Relaxed structures: R-3m PtCoO2(11-20) on P63/mmc SrAgP(10-10)

4 cells of PtCoO2(11-20) on 3 of SrAgP(10-10), with [1-100] along [1-21-3]; the film is strained by −2.1% and −4.2% in the plane and +2.8% along its normal. The learned potential PET-MAD placed the film on the substrate, for up to three pairs of terminations. DFT then relaxed up to 6 Å on each side of the interface, with the rest of the substrate held and the rest of the film rigid, and the same atoms of each slab alone.

The interface (36 Ag, 36 Co, 72 O, 36 P, 36 Pt and 36 Sr atoms), relaxed in r2SCAN+rVV10:
252
Lattice="4.394 8.2512 0 -8.7879 8.2512 0 0 0 50.4" pbc="T T F"
Ag -2.196 6.186 7.251
Ag 2.198 6.186 7.251
Ag -2.196 14.437 7.251
P -4.392 6.184 8.233
P 0.001 6.184 8.233
P -4.392 14.435 8.233
Sr -2.196 4.12 9.562
Sr -6.587 8.258 9.564
Sr -2.193 8.258 9.564
Sr 2.201 8.258 9.564
Sr -6.59 12.371 9.562
Sr -2.196 12.371 9.562
P 0 2.064 10.663
P -4.394 10.316 10.663
P -0.001 10.316 10.663
Ag -4.396 6.186 10.764
Ag -0.002 6.187 10.764
Ag -4.395 14.438 10.764
Ag -2.195 2.063 12.026
P -6.593 6.192 12.027
P -2.199 6.192 12.027
P 2.195 6.192 12.027
Ag -6.589 10.314 12.026
Ag -2.195 10.314 12.026
Sr 0 0 13.291
Sr -4.394 4.126 13.291
Sr 0 4.126 13.291
Sr -4.394 8.251 13.291
Sr 0 8.251 13.291
Sr -4.394 12.377 13.291
P -2.197 2.063 14.559
Ag -6.591 6.188 14.559
Ag -2.197 6.188 14.559
Ag 2.197 6.188 14.559
P -6.591 10.314 14.559
P -2.197 10.314 14.559
Ag 0 2.063 15.828
P -4.394 6.188 15.828
P 0 6.188 15.828
Ag -4.394 10.314 15.828
Ag 0 10.314 15.828
P -4.394 14.44 15.828
Sr -2.197 4.126 17.096
Sr 2.197 4.126 17.096
Sr -6.591 8.251 17.096
Sr -2.197 8.251 17.096
Sr 2.197 8.251 17.096
Sr -2.197 12.377 17.096
P 0 2.063 18.365
Ag -4.394 6.188 18.365
Ag 0 6.188 18.365
P -4.394 10.314 18.365
P 0 10.314 18.365
Ag -4.394 14.44 18.365
Ag -2.197 2.063 19.633
P -6.591 6.188 19.633
P -2.197 6.188 19.633
P 2.197 6.188 19.633
Ag -6.591 10.314 19.633
Ag -2.197 10.314 19.633
Sr 0 0 20.901
Sr -4.394 4.126 20.901
Sr 0 4.126 20.901
Sr -4.394 8.251 20.901
Sr 0 8.251 20.901
Sr -4.394 12.377 20.901
P -2.197 2.063 22.17
Ag -6.591 6.188 22.17
Ag -2.197 6.188 22.17
Ag 2.197 6.188 22.17
P -6.591 10.314 22.17
P -2.197 10.314 22.17
Ag 0 2.063 23.438
P -4.394 6.188 23.438
P 0 6.188 23.438
Ag -4.394 10.314 23.438
Ag 0 10.314 23.438
P -4.394 14.44 23.438
Sr -2.197 4.126 24.707
Sr 2.197 4.126 24.707
Sr -6.591 8.251 24.707
Sr -2.197 8.251 24.707
Sr 2.197 8.251 24.707
Sr -2.197 12.377 24.707
P 0.096 2.165 25.891
Ag -4.4 6.087 25.865
P -4.423 10.289 25.978
P 0.018 10.326 26.013
Ag -4.417 14.408 26.08
Ag 0.034 6.139 26.223
P -6.514 6.258 27.117
P -2.298 6.044 27.152
Ag -2.176 10.404 27.288
P 2.235 6.214 27.396
Ag -1.149 3.589 27.473
Ag -8.266 8.592 27.472
Sr -6.636 11.446 28.066
Sr -4.252 8.064 28.227
Sr -0.16 12.496 28.635
Sr 1.227 8.847 28.768
P -6.906 8.747 29.528
P -2.912 11.587 29.503
Sr -4.044 14.39 29.505
P -2.015 3.094 29.691
Sr -0.795 5.894 29.692
Ag -1.796 9.516 30.061
Ag -0.118 1.733 30.241
Ag -4.752 10.269 30.161
O 1.021 9.045 31.544
O 0.045 11.306 31.544
Co -2.681 3.926 31.576
O -2.068 7.051 31.621
Co -0.528 8.089 31.646
Co -7.126 8.2 31.619
Pt -1.692 12.255 31.597
Pt 2.725 8.104 31.725
O -6.451 11.272 31.723
Co -4.918 12.242 31.749
O -3.392 13.25 31.662
O -4.317 15.462 31.676
Pt 0.637 3.942 31.818
O -1.103 4.851 31.776
Pt -3.765 8.01 31.782
O -5.475 9.005 31.834
Co 0.54 10.169 32.978
Pt -0.547 1.9 33.128
O -2.269 2.848 33.068
O -3.224 5.057 33.09
Pt -4.937 6.013 33.097
Co -1.632 6.007 33.092
Pt 1.669 6.036 33.118
O -6.636 7.011 33.095
O -0.044 6.966 33.136
O -1.02 9.19 33.076
Pt -2.713 10.149 33.11
Co -6.008 10.16 33.145
O -5.399 13.363 33.137
Co -3.823 14.338 33.081
O -7.603 9.217 33.15
O -4.42 11.113 33.154
Co -2.739 3.96 34.524
Co -0.533 8.099 34.541
O 1.042 9.07 34.517
O 0.073 11.256 34.51
Pt -1.628 12.231 34.544
O -3.336 13.203 34.548
Pt 0.564 3.976 34.62
O -1.156 4.918 34.577
O -2.116 7.138 34.56
Co -7.117 8.1 34.561
Pt -3.822 8.094 34.619
Pt 2.754 8.112 34.583
O -5.533 9.052 34.6
O -6.503 11.287 34.591
Co -4.917 12.244 34.57
O -4.314 15.412 34.571
Pt -0.539 1.911 36.007
O -2.251 2.868 35.991
O -3.217 5.069 35.982
Pt -4.929 6.026 35.987
Co -1.636 6.035 35.993
Pt 1.663 6.051 35.994
O -6.636 6.993 36.002
O -0.052 7.002 35.994
O -7.609 9.21 36.005
O -1.017 9.211 35.988
Co -6.024 10.168 36.008
Pt -2.719 10.183 35.999
Co 0.561 10.166 35.972
O -4.437 11.13 36.004
O -5.411 13.345 36.002
Co -3.826 14.297 35.995
Co -2.731 3.978 37.441
Pt 0.564 3.98 37.442
O -1.151 4.931 37.442
O -2.116 7.152 37.44
Co -7.125 8.103 37.441
Pt -3.83 8.106 37.442
Co -0.534 8.103 37.441
Pt 2.761 8.106 37.442
O -5.545 9.057 37.442
O 1.046 9.057 37.442
O -6.51 11.277 37.44
O 0.081 11.277 37.44
Co -4.928 12.229 37.441
Pt -1.633 12.232 37.442
O -3.348 13.183 37.442
O -4.313 15.403 37.44
Pt -0.536 1.916 38.851
O -2.249 2.877 38.878
O -3.215 5.082 38.875
Pt -4.93 6.041 38.851
Co -1.634 6.041 38.882
Pt 1.661 6.041 38.851
O -6.643 7.003 38.878
O -0.052 7.003 38.878
O -7.609 9.208 38.875
O -1.018 9.208 38.875
Co -6.027 10.166 38.882
Pt -2.733 10.167 38.851
Co 0.563 10.167 38.882
O -4.446 11.128 38.878
O -5.412 13.333 38.875
Co -3.83 14.292 38.882
Co -2.734 3.979 40.315
Pt 0.559 3.978 40.266
O -1.154 4.94 40.317
O -2.117 7.144 40.314
Co -7.128 8.104 40.315
Pt -3.834 8.104 40.266
Co -0.537 8.104 40.315
Pt 2.756 8.104 40.266
O -5.548 9.066 40.317
O 1.043 9.066 40.317
O -6.511 11.269 40.314
O 0.08 11.269 40.314
Co -4.931 12.23 40.315
Pt -1.638 12.229 40.266
O -3.351 13.192 40.317
O -4.314 15.395 40.314
O -3.22 5.109 41.748
O -7.614 9.235 41.748
O -1.023 9.235 41.748
O -5.417 13.361 41.748
Pt -0.541 1.915 41.75
O -2.252 2.851 41.753
Pt -4.935 6.041 41.75
Co -1.637 6.042 41.816
Pt 1.656 6.041 41.75
O -6.646 6.976 41.753
O -0.055 6.977 41.753
Co -6.031 10.168 41.816
Pt -2.738 10.167 41.75
Co 0.56 10.168 41.816
O -4.449 11.102 41.753
Co -3.834 14.294 41.816
Pt 0.557 3.98 43.032
Pt -3.837 8.105 43.032
Pt 2.754 8.105 43.032
Pt -1.64 12.231 43.032
Co -2.738 3.981 43.127
Co -7.132 8.107 43.127
Co -0.542 8.107 43.127
Co -4.935 12.232 43.127
O -1.156 4.881 43.187
O -2.123 7.207 43.182
O -5.55 9.007 43.187
O 1.041 9.007 43.187
O -6.517 11.332 43.182
O 0.074 11.332 43.182
O -3.353 13.133 43.187
O -4.32 15.458 43.182

The strained slab of R-3m PtCoO2(11-20) alone (36 Co, 72 O and 36 Pt atoms), relaxed in r2SCAN+rVV10:
144
Lattice="4.394 8.2512 0 -8.7879 8.2512 0 0 0 25.6" pbc="T T F"
O -1.152 4.914 7.032
O -2.117 7.216 7.032
O -5.546 9.04 7.032
O 1.045 9.04 7.032
O -6.511 11.341 7.032
O 0.08 11.341 7.032
O -3.349 13.166 7.032
O -4.315 15.467 7.032
Co -2.733 4.002 7.094
Co -7.127 8.127 7.094
Co -0.536 8.127 7.094
Co -4.93 12.253 7.094
Pt 0.562 4.002 7.202
Pt -3.832 8.128 7.202
Pt 2.759 8.128 7.202
Pt -1.635 12.253 7.202
Pt -0.536 1.939 8.447
Pt -4.93 6.065 8.447
Co -1.635 6.065 8.412
Pt 1.661 6.065 8.447
Co -6.029 10.19 8.412
Pt -2.733 10.19 8.447
Co 0.562 10.19 8.412
Co -3.832 14.316 8.412
O -2.25 2.881 8.466
O -3.216 5.123 8.466
O -6.644 7.006 8.466
O -0.053 7.006 8.466
O -7.61 9.249 8.466
O -1.019 9.249 8.466
O -4.447 11.132 8.466
O -5.413 13.374 8.466
Co -2.733 4.002 9.917
O -1.151 4.959 9.924
O -2.119 7.171 9.924
Co -7.127 8.127 9.917
Co -0.536 8.127 9.917
O -5.545 9.084 9.924
O 1.046 9.084 9.924
O -6.513 11.296 9.924
O 0.078 11.297 9.924
Co -4.93 12.253 9.917
O -3.348 13.21 9.924
O -4.316 15.422 9.924
Pt 0.562 4.002 9.977
Pt -3.832 8.128 9.977
Pt 2.759 8.128 9.977
Pt -1.635 12.253 9.977
Pt -0.536 1.939 11.358
O -2.248 2.897 11.357
O -3.218 5.107 11.357
Pt -4.93 6.065 11.358
Co -1.635 6.065 11.355
Pt 1.661 6.065 11.358
O -6.642 7.022 11.357
O -0.051 7.022 11.357
O -7.612 9.232 11.357
O -1.021 9.232 11.357
Co -6.029 10.19 11.355
Pt -2.733 10.191 11.358
Co 0.562 10.19 11.355
O -4.445 11.148 11.357
O -5.415 13.358 11.357
Co -3.832 14.316 11.355
Co -2.733 4.001 12.804
Pt 0.562 4.004 12.806
O -1.153 4.955 12.805
O -2.118 7.175 12.804
Co -7.127 8.127 12.804
Pt -3.832 8.13 12.806
Co -0.536 8.127 12.804
Pt 2.759 8.13 12.806
O -5.547 9.081 12.805
O 1.044 9.081 12.805
O -6.512 11.301 12.804
O 0.079 11.301 12.804
Co -4.93 12.253 12.804
Pt -1.635 12.255 12.806
O -3.35 13.206 12.805
O -4.315 15.427 12.804
Pt -0.538 1.939 14.215
O -2.251 2.901 14.242
O -3.217 5.106 14.239
Pt -4.932 6.065 14.215
Co -1.635 6.065 14.245
Pt 1.659 6.065 14.215
O -6.645 7.026 14.242
O -0.054 7.026 14.242
O -7.611 9.231 14.239
O -1.02 9.231 14.239
Co -6.029 10.19 14.245
Pt -2.735 10.191 14.215
Co 0.561 10.19 14.245
O -4.448 11.152 14.242
O -5.414 13.357 14.239
Co -3.832 14.316 14.245
Pt 0.558 4.002 15.629
Pt -3.836 8.127 15.629
Pt 2.755 8.127 15.629
Pt -1.639 12.253 15.629
Co -2.736 4.003 15.679
O -1.156 4.964 15.681
O -2.119 7.167 15.678
Co -7.13 8.128 15.679
Co -0.539 8.128 15.679
O -5.55 9.09 15.681
O 1.041 9.09 15.681
O -6.513 11.293 15.678
O 0.078 11.293 15.678
Co -4.933 12.254 15.679
O -3.353 13.215 15.681
O -4.316 15.419 15.678
Pt -0.542 1.939 17.114
O -2.254 2.875 17.117
O -3.222 5.133 17.112
Pt -4.936 6.065 17.114
Pt 1.655 6.065 17.114
O -6.648 7 17.117
O -0.057 7 17.117
O -7.616 9.258 17.112
O -1.025 9.258 17.112
Pt -2.74 10.19 17.114
O -4.451 11.126 17.117
O -5.419 13.384 17.112
Co -1.639 6.066 17.179
Co -6.033 10.192 17.179
Co 0.558 10.192 17.179
Co -3.836 14.317 17.179
Pt 0.555 4.003 18.396
Pt -3.839 8.129 18.396
Pt 2.752 8.129 18.396
Pt -1.642 12.255 18.396
Co -2.74 4.005 18.491
O -2.125 7.231 18.546
Co -7.134 8.13 18.491
Co -0.543 8.131 18.491
O -6.519 11.356 18.546
O 0.072 11.356 18.546
Co -4.937 12.256 18.491
O -4.322 15.482 18.546
O -1.158 4.905 18.551
O -5.552 9.031 18.551
O 1.039 9.031 18.551
O -3.355 13.156 18.551
